Relaxed structures: YAu5

In YAu5, every Y atom was replaced by Sc, Er or Lu. Each began in the structure of YAu5, and the atoms and the lattice relaxed within its symmetry.

YAu5 (F-43m), relaxed in PBEsol (our DFT code):
{"group": "F-43m", "cell": {"a": 7.685}, "sites": [["Au", "4c", 0.25, 0.25, 0.25], ["Au", "16e", 0.1247, 0.1247, 0.6247], ["Y", "4a", 0, 0, 0]]}

YAu5 (F-43m), relaxed in AM05+U (VASP):
{"group": "F-43m", "cell": {"a": 7.674}, "sites": [["Au", "4c", 0.25, 0.25, 0.25], ["Au", "16e", 0.1247, 0.1247, 0.6247], ["Y", "4a", 0, 0, 0]]}

YAu5 (F-43m), relaxed in MS1 (VASP):
{"group": "F-43m", "cell": {"a": 7.68}, "sites": [["Au", "4c", 0.25, 0.25, 0.25], ["Au", "16e", 0.1247, 0.1247, 0.6247], ["Y", "4a", 0, 0, 0]]}

YAu5 (F-43m), relaxed in HSEsol (our DFT code):
{"group": "F-43m", "cell": {"a": 7.68}, "sites": [["Au", "4c", 0.25, 0.25, 0.25], ["Au", "16e", 0.1247, 0.1247, 0.6247], ["Y", "4a", 0, 0, 0]]}

ScAu5 (F-43m), unstable to distortion according to a learned potential, relaxed in PBEsol (our DFT code):
{"group": "F-43m", "cell": {"a": 7.603}, "sites": [["Au", "4c", 0.25, 0.25, 0.25], ["Au", "16e", 0.1249, 0.1249, 0.6249], ["Sc", "4a", 0, 0, 0]]}

ScAu5 (F-43m), unstable to distortion according to a learned potential, relaxed in AM05+U (VASP):
{"group": "F-43m", "cell": {"a": 7.592}, "sites": [["Au", "4c", 0.25, 0.25, 0.25], ["Au", "16e", 0.1249, 0.1249, 0.6249], ["Sc", "4a", 0, 0, 0]]}

ScAu5 (F-43m), unstable to distortion according to a learned potential, relaxed in MS1 (VASP):
{"group": "F-43m", "cell": {"a": 7.588}, "sites": [["Au", "4c", 0.25, 0.25, 0.25], ["Au", "16e", 0.1249, 0.1249, 0.6249], ["Sc", "4a", 0, 0, 0]]}

ScAu5 (F-43m), unstable to distortion according to a learned potential, relaxed in HSEsol (our DFT code):
{"group": "F-43m", "cell": {"a": 7.594}, "sites": [["Au", "4c", 0.25, 0.25, 0.25], ["Au", "16e", 0.1249, 0.1249, 0.6249], ["Sc", "4a", 0, 0, 0]]}

ErAu5 (F-43m), spin-polarized, unstable to distortion according to a learned potential, relaxed in r2SCAN (our DFT code):
{"group": "F-43m", "cell": {"a": 7.77}, "sites": [["Au", "4c", 0.25, 0.25, 0.25], ["Au", "16e", 0.1247, 0.1247, 0.6247], ["Er", "4a", 0, 0, 0]]}

ErAu5 (F-43m), spin-polarized, unstable to distortion according to a learned potential, relaxed in MS1 (VASP):
{"group": "F-43m", "cell": {"a": 7.671}, "sites": [["Au", "4c", 0.25, 0.25, 0.25], ["Au", "16e", 0.1247, 0.1247, 0.6247], ["Er", "4a", 0, 0, 0]]}

ErAu5 (F-43m), spin-polarized, unstable to distortion according to a learned potential, relaxed in HSEsol (our DFT code) (doubtful):
{"group": "F-43m", "cell": {"a": 7.667}, "sites": [["Au", "4c", 0.25, 0.25, 0.25], ["Au", "16e", 0.1248, 0.1248, 0.6248], ["Er", "4a", 0, 0, 0]]}

LuAu5 (F-43m), unstable to distortion according to a learned potential, relaxed in AM05+U (VASP):
{"group": "F-43m", "cell": {"a": 7.64}, "sites": [["Au", "4c", 0.25, 0.25, 0.25], ["Au", "16e", 0.1248, 0.1248, 0.6248], ["Lu", "4a", 0, 0, 0]]}

LuAu5 (F-43m), unstable to distortion according to a learned potential, relaxed in r2SCAN (our DFT code):
{"group": "F-43m", "cell": {"a": 7.716}, "sites": [["Au", "4c", 0.25, 0.25, 0.25], ["Au", "16e", 0.1248, 0.1248, 0.6248], ["Lu", "4a", 0, 0, 0]]}

LuAu5 (F-43m), unstable to distortion according to a learned potential, relaxed in MS1 (VASP):
{"group": "F-43m", "cell": {"a": 7.619}, "sites": [["Au", "4c", 0.25, 0.25, 0.25], ["Au", "16e", 0.1248, 0.1248, 0.6248], ["Lu", "4a", 0, 0, 0]]}

LuAu5 (F-43m), unstable to distortion according to a learned potential, relaxed in HSE06 (our DFT code):
{"group": "F-43m", "cell": {"a": 7.736}, "sites": [["Au", "4c", 0.25, 0.25, 0.25], ["Au", "16e", 0.1249, 0.1249, 0.6249], ["Lu", "4a", 0, 0, 0]]}

LuAu5 (F-43m), unstable to distortion according to a learned potential, relaxed in HSEsol (our DFT code):
{"group": "F-43m", "cell": {"a": 7.65}, "sites": [["Au", "4c", 0.25, 0.25, 0.25], ["Au", "16e", 0.1249, 0.1249, 0.6249], ["Lu", "4a", 0, 0, 0]]}

ScAu5 (F-43m), held on the lattice of YAu5, relaxed in PBEsol (our DFT code):
{"group": "F-43m", "cell": {"a": 7.685}, "sites": [["Au", "4c", 0.25, 0.25, 0.25], ["Au", "16e", 0.1249, 0.1249, 0.6249], ["Sc", "4a", 0, 0, 0]]}

ScAu5 (F-43m), held on the lattice of YAu5, relaxed in AM05+U (VASP):
{"group": "F-43m", "cell": {"a": 7.674}, "sites": [["Au", "4c", 0.25, 0.25, 0.25], ["Au", "16e", 0.1249, 0.1249, 0.6249], ["Sc", "4a", 0, 0, 0]]}

ScAu5 (F-43m), held on the lattice of YAu5, relaxed in r2SCAN (our DFT code):
{"group": "F-43m", "cell": {"a": 7.758}, "sites": [["Au", "4c", 0.25, 0.25, 0.25], ["Au", "16e", 0.1249, 0.1249, 0.6249], ["Sc", "4a", 0, 0, 0]]}

ScAu5 (F-43m), held on the lattice of YAu5, relaxed in MS1 (VASP):
{"group": "F-43m", "cell": {"a": 7.68}, "sites": [["Au", "4c", 0.25, 0.25, 0.25], ["Au", "16e", 0.1249, 0.1249, 0.6249], ["Sc", "4a", 0, 0, 0]]}

ScAu5 (F-43m), held on the lattice of YAu5, relaxed in HSEsol (our DFT code):
{"group": "F-43m", "cell": {"a": 7.68}, "sites": [["Au", "4c", 0.25, 0.25, 0.25], ["Au", "16e", 0.1249, 0.1249, 0.6249], ["Sc", "4a", 0, 0, 0]]}
